Relaxed surfaces of Sc4AsSe3 (P-3m1)

Miller indices refer to the conventional cell with roughly a = 3.8 Å, c = 12.9 Å. A slab's termination, or an adsorbate's site, needn't be the most stable one. Unless it was free, the lattice is the bulk crystal's, which may come from another functional.

A (10-10) slab (3 As, 12 Sc and 9 Se atoms), relaxed in RPBE:
24
Lattice="3.8788 0 0 0 13.071 0 0 0 26.097" pbc="T T F"
Se 1.939 3.329 7.618
Sc 0 1.656 8.822
Sc 0 4.838 8.851
Se 1.939 6.644 9.543
As 1.939 13.018 9.528
Sc 0 11.699 10.844
Sc 0 7.963 10.934
Se 0 3.27 11.002
Se 1.939 9.81 11.762
Sc 1.939 1.481 11.977
Sc 1.939 5.02 12
As 0 0 13.049
Se 0 6.535 13.049
Sc 1.939 8.051 14.097
Sc 1.939 11.59 14.12
Se 1.939 3.261 14.335
Se 0 9.801 15.095
Sc 0 5.108 15.163
Sc 0 1.372 15.253
As 1.939 0.053 16.569
Se 1.939 6.427 16.554
Sc 0 8.233 17.246
Sc 0 11.415 17.275
Se 1.939 9.742 18.479

A (10-10) slab with N added as an adsorbate (6 As, 1 N, 24 Sc and 18 Se atoms), relaxed in RPBE with the first 32 atoms held:
49
Lattice="7.7575 0 0 0 13.071 0 0 0 26.097" pbc="T T F"
Se 1.939 3.329 6.368
Se 5.818 3.329 6.368
Sc 0 1.656 7.572
Sc 3.879 1.656 7.572
Sc 0 4.838 7.601
Sc 3.879 4.838 7.601
Se 1.939 6.644 8.293
Se 5.818 6.644 8.293
As 1.939 13.018 8.278
As 5.818 13.018 8.278
Sc 0 11.699 9.594
Sc 3.879 11.699 9.594
Sc 0 7.963 9.684
Sc 3.879 7.963 9.684
Se 0 3.27 9.752
Se 3.879 3.27 9.752
Se 1.939 9.81 10.512
Se 5.818 9.81 10.512
Sc 1.939 1.481 10.727
Sc 5.818 1.481 10.727
Sc 1.939 5.02 10.75
Sc 5.818 5.02 10.75
As 0 0 11.799
As 3.879 0 11.799
Se 0 6.535 11.799
Se 3.879 6.535 11.799
Sc 1.939 8.051 12.847
Sc 5.818 8.051 12.847
Sc 1.939 11.59 12.87
Sc 5.818 11.59 12.87
Se 1.939 3.261 13.085
Se 5.818 3.261 13.085
Sc 0 5.075 13.894
Se 0 9.779 13.876
Se 3.879 9.781 13.875
Sc 0 1.341 14.024
Sc 3.879 1.612 14.524
Sc 3.879 4.642 14.624
Se 1.902 6.489 15.279
Se 5.855 6.489 15.279
As 1.894 13.001 15.329
As 5.864 13.001 15.329
N 3.879 3.129 15.672
Sc 3.879 8.227 16.049
Sc 0 8.234 16.063
Sc 0 11.351 16.106
Sc 3.879 11.366 16.085
Se 1.949 9.706 17.305
Se 5.809 9.706 17.305

A (10-10) slab (6 As, 24 Sc and 18 Se atoms), relaxed in RPBE with the first 32 atoms held:
48
Lattice="7.7575 0 0 0 13.071 0 0 0 26.097" pbc="T T F"
Se 1.939 3.329 6.368
Se 5.818 3.329 6.368
Sc 0 1.656 7.572
Sc 3.879 1.656 7.572
Sc 0 4.838 7.601
Sc 3.879 4.838 7.601
Se 1.939 6.644 8.293
Se 5.818 6.644 8.293
As 1.939 13.018 8.278
As 5.818 13.018 8.278
Sc 0 11.699 9.594
Sc 3.879 11.699 9.594
Sc 0 7.963 9.684
Sc 3.879 7.963 9.684
Se 0 3.27 9.752
Se 3.879 3.27 9.752
Se 1.939 9.81 10.512
Se 5.818 9.81 10.512
Sc 1.939 1.481 10.727
Sc 5.818 1.481 10.727
Sc 1.939 5.02 10.75
Sc 5.818 5.02 10.75
As 0 0 11.799
As 3.879 0 11.799
Se 0 6.535 11.799
Se 3.879 6.535 11.799
Sc 1.939 8.051 12.847
Sc 5.818 8.051 12.847
Sc 1.939 11.59 12.87
Sc 5.818 11.59 12.87
Se 1.939 3.261 13.085
Se 5.818 3.261 13.085
Se 0 9.795 13.846
Se 3.879 9.795 13.846
Sc 0 5.105 13.913
Sc 3.879 5.104 13.914
Sc 0 1.369 14.005
Sc 3.879 1.369 14.005
As 1.939 0.048 15.319
As 5.818 0.048 15.319
Se 1.939 6.422 15.303
Se 5.818 6.422 15.303
Sc 0 8.228 15.998
Sc 3.879 8.228 15.998
Sc 0 11.41 16.024
Sc 3.879 11.41 16.025
Se 1.939 9.736 17.229
Se 5.818 9.736 17.229
